Relaxed structures from a DFT study of Cr on Zr's site at the I2 stacking fault on (0001) in Zr (P63/mmc)

They can include metastable forms and reference structures, such as a clean host or a free molecule. Learned potentials proposed many of the starting structures, and made any amorphous part.

A guest at one site (CrZr119, net moment 2.9 μB), relaxed in r2SCAN:
120
Lattice="9.7341 -5.62 0 0 11.24 0 -1.6224 -0.9367 25.819" pbc="T T T"
Zr 6.494 -3.753 2.557
Zr 1.623 -0.94 2.566
Zr 4.869 -0.938 2.563
Zr 8.111 -0.944 2.563
Zr 0.003 1.867 2.564
Zr 3.244 1.866 2.556
Zr 6.494 1.866 2.563
Zr 1.628 4.677 2.564
Zr 4.868 4.681 2.562
Zr 8.115 4.678 2.566
Zr 0.002 7.491 2.555
Zr 3.244 7.486 2.563
Zr 4.867 -2.814 5.127
Zr 8.12 -2.817 5.137
Zr 3.243 -0.009 5.138
Zr 6.491 -0.007 5.15
Zr 1.619 2.801 5.137
Zr 4.871 2.805 5.127
Zr 8.113 2.809 5.137
Zr 0.002 5.612 5.127
Zr 6.495 5.609 5.137
Zr 1.626 8.429 5.137
Zr 0.001 -0.006 5.161
Zr 3.247 5.614 5.15
Zr 6.467 -3.743 7.698
Zr 8.117 -0.957 7.73
Zr 1.582 -0.925 7.74
Zr 4.85 -0.945 7.731
Zr -0.001 1.822 7.741
Zr 3.265 1.878 7.7
Zr 6.495 1.878 7.73
Zr 1.613 4.661 7.73
Zr 4.881 4.675 7.731
Zr 8.147 4.696 7.741
Zr -0.001 7.46 7.7
Zr 3.235 7.497 7.73
Zr 4.875 -2.824 10.307
Zr 8.131 -2.846 10.299
Cr -0.001 -0.008 10.306
Zr 3.204 -0.015 10.3
Zr 6.487 -0.009 10.304
Zr 1.596 2.77 10.301
Zr 4.855 2.795 10.308
Zr 8.124 2.836 10.3
Zr -0.002 5.622 10.308
Zr 3.241 5.61 10.303
Zr 6.524 5.606 10.3
Zr 1.608 8.453 10.3
Zr 8.144 -4.696 12.855
Zr 3.285 -1.89 12.906
Zr 6.521 -1.878 12.882
Zr 1.619 0.927 12.863
Zr 4.866 0.921 12.882
Zr 8.119 0.955 12.882
Zr 3.239 3.743 12.883
Zr 6.473 3.729 12.907
Zr 0.012 3.778 12.906
Zr 4.894 6.542 12.88
Zr 1.641 6.575 12.883
Zr 0.012 9.389 12.856
Zr 6.517 -3.757 15.454
Zr 1.63 -0.936 15.461
Zr 4.885 -0.94 15.479
Zr 8.125 -0.93 15.48
Zr 0.011 1.868 15.461
Zr 3.242 1.864 15.458
Zr 6.495 1.869 15.479
Zr 1.634 4.688 15.48
Zr 4.873 4.68 15.479
Zr 8.128 4.685 15.461
Zr 0.012 7.512 15.455
Zr 3.264 7.49 15.48
Zr 8.122 -4.687 18.055
Zr 3.251 -1.874 18.067
Zr 6.497 -1.879 18.059
Zr 1.629 0.933 18.056
Zr 4.874 0.935 18.06
Zr 8.122 0.936 18.059
Zr 0.009 3.741 18.067
Zr 3.254 3.742 18.06
Zr 6.5 3.745 18.067
Zr 1.628 6.556 18.059
Zr 4.878 6.555 18.059
Zr 0.009 9.366 18.055
Zr 6.496 -3.75 20.634
Zr 1.629 -0.939 20.637
Zr 4.874 -0.94 20.638
Zr 8.118 -0.94 20.636
Zr 0.007 1.87 20.637
Zr 3.251 1.87 20.634
Zr 6.496 1.871 20.638
Zr 1.63 4.681 20.638
Zr 4.874 4.68 20.638
Zr 8.119 4.681 20.637
Zr 0.006 7.491 20.634
Zr 3.251 7.491 20.637
Zr 8.116 -4.688 23.218
Zr 3.249 -1.877 23.221
Zr 6.494 -1.878 23.219
Zr 1.627 0.933 23.216
Zr 4.871 0.933 23.218
Zr 8.116 0.932 23.217
Zr 0.004 3.743 23.22
Zr 3.249 3.743 23.219
Zr 6.495 3.744 23.222
Zr 1.626 6.554 23.219
Zr 4.871 6.554 23.216
Zr 0.003 9.363 23.218
Zr 6.494 -3.751 25.797
Zr 1.626 -0.94 25.797
Zr 4.872 -0.94 25.801
Zr 0.005 1.87 25.797
Zr 3.25 1.869 25.797
Zr 6.493 1.87 25.798
Zr -1.618 4.679 25.798
Zr 1.627 4.681 25.801
Zr 4.872 4.68 25.798
Zr 0.004 7.491 25.797
Zr 3.249 7.489 25.798
Zr -1.617 10.3 25.801

A guest at one site (CrZr119, net moment 3.4 μB), relaxed in r2SCAN:
120
Lattice="9.7341 -5.62 0 0 11.24 0 -1.6224 -0.9367 25.819" pbc="T T T"
Zr 8.114 -0.932 2.549
Zr 8.111 4.688 2.549
Zr 3.246 7.5 2.549
Zr 6.491 -3.74 2.569
Zr 1.636 -0.924 2.563
Zr 4.854 -0.924 2.562
Zr 0.012 1.887 2.563
Zr 3.245 1.879 2.602
Zr 6.479 1.887 2.562
Zr 1.623 4.675 2.562
Zr 4.868 4.676 2.562
Zr 0.001 7.5 2.569
Zr 4.866 -2.79 5.13
Zr 8.126 -2.812 5.132
Zr -0.029 -0.012 5.108
Zr 6.517 -0.012 5.109
Zr 8.098 2.808 5.132
Zr 0.012 5.617 5.13
Zr 6.476 5.617 5.131
Zr 3.244 5.658 5.11
Zr 1.623 8.451 5.131
Zr 3.243 0.042 5.179
Zr 1.654 2.796 5.178
Zr 4.834 2.797 5.177
Zr 6.485 -3.744 7.716
Zr 8.145 -0.953 7.718
Zr 1.58 -0.895 7.706
Zr 4.903 -0.897 7.706
Zr 0.013 1.823 7.706
Zr 6.467 1.823 7.706
Cr 3.242 1.877 7.722
Zr 1.671 4.701 7.706
Zr 4.808 4.698 7.706
Zr 8.071 4.666 7.718
Zr -0.003 7.496 7.716
Zr 3.242 7.539 7.718
Zr 3.241 0.027 10.227
Zr 1.639 2.802 10.229
Zr 4.843 2.802 10.229
Zr 4.874 -2.787 10.298
Zr 8.121 -2.825 10.296
Zr -0.031 -0.012 10.307
Zr 6.512 -0.013 10.308
Zr 8.094 2.794 10.295
Zr 0.019 5.622 10.298
Zr 6.462 5.621 10.296
Zr 3.24 5.655 10.308
Zr 1.609 8.453 10.297
Zr 8.113 -4.675 12.894
Zr 6.501 -1.868 12.898
Zr 3.252 -1.844 12.855
Zr 1.636 0.95 12.851
Zr 4.866 0.949 12.851
Zr 8.124 0.945 12.895
Zr 0.024 3.746 12.856
Zr 3.25 3.748 12.851
Zr 6.478 3.746 12.857
Zr 1.628 6.572 12.898
Zr 4.875 6.572 12.896
Zr 0.002 9.371 12.894
Zr 6.497 -3.739 15.486
Zr 1.63 -0.922 15.46
Zr 4.873 -0.921 15.461
Zr 8.13 -0.932 15.471
Zr 0.011 1.88 15.46
Zr 3.252 1.883 15.456
Zr 6.491 1.88 15.461
Zr 1.634 4.689 15.461
Zr 4.869 4.69 15.461
Zr 8.109 4.688 15.469
Zr 0.006 7.504 15.486
Zr 3.253 7.515 15.471
Zr 8.118 -4.676 18.062
Zr 3.248 -1.864 18.055
Zr 6.493 -1.863 18.061
Zr 1.627 0.945 18.055
Zr 4.869 0.946 18.056
Zr 8.113 0.944 18.063
Zr 0.005 3.753 18.055
Zr 3.249 3.752 18.056
Zr 6.493 3.754 18.054
Zr 1.628 6.562 18.061
Zr 4.869 6.562 18.063
Zr 0.005 9.377 18.061
Zr 6.493 -3.739 20.638
Zr 1.627 -0.926 20.635
Zr 4.871 -0.928 20.633
Zr 8.117 -0.931 20.636
Zr 0.007 1.88 20.635
Zr 3.248 1.88 20.637
Zr 6.492 1.881 20.634
Zr 1.627 4.691 20.633
Zr 4.87 4.69 20.634
Zr 8.114 4.69 20.634
Zr 0.004 7.501 20.638
Zr 3.247 7.502 20.636
Zr 8.116 -4.676 23.217
Zr 3.246 -1.866 23.217
Zr 6.49 -1.867 23.218
Zr 1.625 0.944 23.222
Zr 4.869 0.944 23.218
Zr 8.113 0.943 23.22
Zr 0.002 3.751 23.217
Zr 3.248 3.752 23.217
Zr 6.492 3.754 23.216
Zr 1.624 6.562 23.218
Zr 4.869 6.562 23.221
Zr 0.003 9.374 23.218
Zr 3.25 -3.737 25.798
Zr 6.494 -3.743 25.798
Zr -1.618 -0.929 25.794
Zr 1.625 -0.926 25.804
Zr 4.867 -0.928 25.795
Zr 0.006 1.878 25.804
Zr 3.244 1.878 25.805
Zr 6.491 1.878 25.798
Zr -1.616 4.691 25.798
Zr 1.625 4.687 25.794
Zr 4.867 4.69 25.799
Zr 0 7.503 25.799

A guest at one site (CrZr119, net moment 3.5 μB), relaxed in r2SCAN:
120
Lattice="9.7341 -5.62 0 0 11.24 0 -1.6224 -0.9367 25.819" pbc="T T T"
Zr 3.246 0.045 0.019
Zr 1.654 2.802 0.016
Zr 4.838 2.802 0.016
Zr 4.892 -0.886 2.55
Zr 8.137 -0.94 2.549
Cr 3.245 1.882 2.549
Zr 8.087 4.679 2.549
Zr 3.246 7.532 2.549
Zr 6.488 -3.739 2.551
Zr 1.598 -0.886 2.551
Zr 0.029 1.839 2.55
Zr 6.46 1.839 2.55
Zr 1.671 4.688 2.55
Zr 4.818 4.688 2.55
Zr 0.002 7.5 2.55
Zr 4.867 -2.78 5.115
Zr 8.13 -2.813 5.111
Zr -0.025 -0.006 5.134
Zr 3.243 0.044 5.071
Zr 6.511 -0.005 5.134
Zr 1.653 2.799 5.075
Zr 4.834 2.8 5.075
Zr 8.091 2.806 5.111
Zr 0.019 5.617 5.115
Zr 6.468 5.617 5.114
Zr 3.243 5.654 5.131
Zr 1.621 8.46 5.115
Zr 6.488 -3.74 7.689
Zr 1.634 -0.921 7.701
Zr 4.845 -0.921 7.702
Zr 8.103 -0.931 7.707
Zr 0.008 1.889 7.702
Zr 3.241 1.877 7.655
Zr 6.474 1.89 7.702
Zr 1.619 4.673 7.702
Zr 4.861 4.675 7.702
Zr 8.111 4.689 7.706
Zr -0.007 7.501 7.689
Zr 3.24 7.491 7.707
Zr 4.864 -2.806 10.286
Zr 8.105 -2.803 10.288
Zr -0.003 0.007 10.295
Zr 3.24 0.011 10.288
Zr 6.485 0.007 10.294
Zr 1.622 2.814 10.285
Zr 4.86 2.815 10.285
Zr 8.111 2.817 10.289
Zr -0.005 5.629 10.285
Zr 3.241 5.627 10.297
Zr 6.487 5.629 10.286
Zr 1.618 8.434 10.285
Zr 8.119 -4.669 12.883
Zr 3.252 -1.859 12.879
Zr 6.497 -1.86 12.883
Zr 8.121 0.95 12.884
Zr 1.63 0.951 12.886
Zr 4.876 0.952 12.884
Zr 0.009 3.76 12.879
Zr 3.253 3.76 12.884
Zr 6.497 3.761 12.88
Zr 1.629 6.571 12.883
Zr 4.876 6.572 12.884
Zr 0.009 9.38 12.883
Zr 6.498 -3.734 15.476
Zr 1.631 -0.923 15.475
Zr 4.874 -0.923 15.472
Zr 8.121 -0.923 15.474
Zr 0.008 1.888 15.475
Zr 3.253 1.887 15.477
Zr 6.498 1.887 15.474
Zr 1.63 4.697 15.472
Zr 4.875 4.698 15.474
Zr 8.12 4.698 15.472
Zr 0.007 7.508 15.475
Zr 3.253 7.508 15.474
Zr 8.118 -4.672 18.066
Zr 3.249 -1.862 18.065
Zr 6.494 -1.861 18.063
Zr 1.627 0.95 18.069
Zr 4.872 0.949 18.066
Zr 8.117 0.948 18.068
Zr 0.004 3.757 18.065
Zr 3.251 3.758 18.066
Zr 6.495 3.76 18.063
Zr 1.627 6.569 18.063
Zr 4.871 6.568 18.069
Zr 0.004 9.379 18.066
Zr 6.494 -3.735 20.642
Zr 1.626 -0.92 20.646
Zr 4.87 -0.925 20.637
Zr 8.116 -0.926 20.644
Zr 0.008 1.882 20.647
Zr 3.244 1.882 20.648
Zr 6.493 1.885 20.642
Zr 1.626 4.694 20.635
Zr 4.871 4.694 20.644
Zr 8.115 4.695 20.638
Zr 0.004 7.505 20.643
Zr 3.249 7.505 20.644
Zr 8.124 -4.665 23.222
Zr 3.233 -1.855 23.222
Zr 6.491 -1.864 23.217
Zr 8.113 0.948 23.233
Zr 4.859 0.955 23.222
Zr 0.003 3.743 23.221
Zr 3.246 3.744 23.222
Zr 6.491 3.756 23.217
Zr 1.624 6.565 23.217
Zr 4.871 6.568 23.233
Zr 0.015 9.384 23.223
Zr 1.624 0.946 23.267
Zr 3.25 -3.714 25.797
Zr 6.51 -3.75 25.801
Zr 4.89 -0.938 25.778
Zr 6.473 1.87 25.801
Zr -1.599 4.684 25.798
Zr 1.624 4.717 25.78
Zr 4.848 4.684 25.799
Zr 8.092 4.681 25.778
Zr 0 7.526 25.799

A guest at one site (CrZr119, net moment 3.5 μB), relaxed in r2SCAN:
120
Lattice="9.7341 -5.62 0 0 11.24 0 -1.6224 -0.9367 25.819" pbc="T T T"
Zr 8.103 -0.956 2.55
Zr 1.587 -0.917 2.508
Zr 4.842 -0.922 2.549
Zr -0.006 1.842 2.511
Zr 6.503 1.886 2.546
Zr 1.617 4.664 2.547
Zr 4.879 4.698 2.548
Zr 8.135 4.703 2.511
Zr 3.218 7.505 2.55
Zr 6.462 -3.732 2.566
Zr 3.26 1.889 2.568
Zr -0.007 7.472 2.568
Zr 4.862 -2.81 5.126
Zr 8.116 -2.816 5.121
Zr -0.006 0.001 5.074
Zr 3.225 -0.006 5.12
Zr 6.482 0.003 5.112
Zr 1.603 2.806 5.121
Zr 4.86 2.811 5.127
Zr 8.103 2.824 5.121
Zr -0.006 5.623 5.126
Zr 3.236 5.62 5.112
Zr 6.493 5.616 5.121
Zr 1.615 8.447 5.121
Zr 6.479 -3.747 7.716
Zr 1.608 -0.935 7.705
Zr 4.857 -0.938 7.709
Zr 8.101 -0.937 7.709
Zr -0.01 1.868 7.704
Zr 3.235 1.873 7.714
Zr 6.478 1.872 7.71
Zr 1.611 4.683 7.71
Zr 4.856 4.682 7.71
Zr 8.105 4.685 7.703
Zr -0.01 7.492 7.715
Zr 3.234 7.492 7.709
Zr 4.857 -2.811 10.304
Zr 8.103 -2.81 10.301
Zr -0.012 -0.002 10.297
Zr 3.234 -0.001 10.3
Zr 6.478 -0.002 10.298
Zr 1.611 2.809 10.3
Zr 4.855 2.808 10.304
Zr 8.101 2.809 10.3
Zr -0.01 5.619 10.304
Zr 3.234 5.62 10.298
Zr 6.478 5.618 10.3
Zr 1.612 8.43 10.301
Zr 8.113 -4.679 12.894
Zr 3.246 -1.867 12.896
Zr 6.491 -1.868 12.895
Zr 1.621 0.941 12.89
Zr 4.867 0.941 12.895
Zr 8.112 0.944 12.892
Zr 0.001 3.753 12.897
Zr 3.244 3.753 12.893
Zr 6.49 3.753 12.897
Zr 1.624 6.563 12.895
Zr 4.869 6.561 12.894
Zr -0.001 9.373 12.896
Zr 6.492 -3.741 15.485
Zr 1.623 -0.93 15.485
Zr 4.868 -0.932 15.49
Zr 8.112 -0.929 15.484
Zr 0 1.876 15.485
Zr 3.244 1.88 15.483
Zr 6.49 1.879 15.485
Zr 1.625 4.69 15.49
Zr 4.866 4.687 15.486
Zr 8.11 4.689 15.488
Zr 0 7.498 15.485
Zr 3.245 7.5 15.484
Zr 8.109 -4.685 18.083
Zr 3.241 -1.869 18.079
Zr 6.486 -1.871 18.079
Zr 1.619 0.94 18.073
Zr 4.864 0.941 18.077
Zr 8.108 0.941 18.073
Zr -0.003 3.75 18.077
Zr 3.242 3.75 18.079
Zr 6.491 3.753 18.083
Zr 1.618 6.56 18.079
Zr 4.864 6.56 18.071
Zr -0.008 9.374 18.081
Zr 8.109 -0.933 20.645
Zr 3.242 1.876 20.646
Zr 3.243 7.496 20.645
Zr 6.497 -3.75 20.651
Zr 1.606 -0.94 20.651
Zr 4.863 -0.932 20.661
Zr -0.015 1.872 20.651
Zr 6.484 1.89 20.651
Zr 1.617 4.686 20.661
Zr 4.875 4.682 20.65
Zr 8.11 4.687 20.697
Zr -0.004 7.512 20.651
Zr 3.221 -1.858 23.23
Zr 6.482 -1.892 23.23
Zr 4.882 0.949 23.232
Zr 8.107 0.915 23.21
Zr 1.638 0.953 23.209
Zr -0.004 3.728 23.232
Zr 3.258 3.763 23.231
Zr 1.597 6.569 23.23
Zr 4.84 6.572 23.211
Zr 8.107 -4.716 23.268
Zr 6.514 3.768 23.267
Zr -0.036 9.387 23.27
Zr 6.463 -3.787 25.797
Zr 8.105 -0.961 25.797
Zr 1.591 -0.892 25.797
Zr 4.862 -0.936 25.798
Zr 0.016 1.831 25.797
Zr 3.263 1.891 25.797
Zr 6.535 1.882 25.797
Zr 1.618 4.688 25.798
Zr 4.89 4.727 25.797
Cr 8.106 4.686 25.8
Zr -0.054 7.498 25.797
Zr 3.213 7.511 25.797
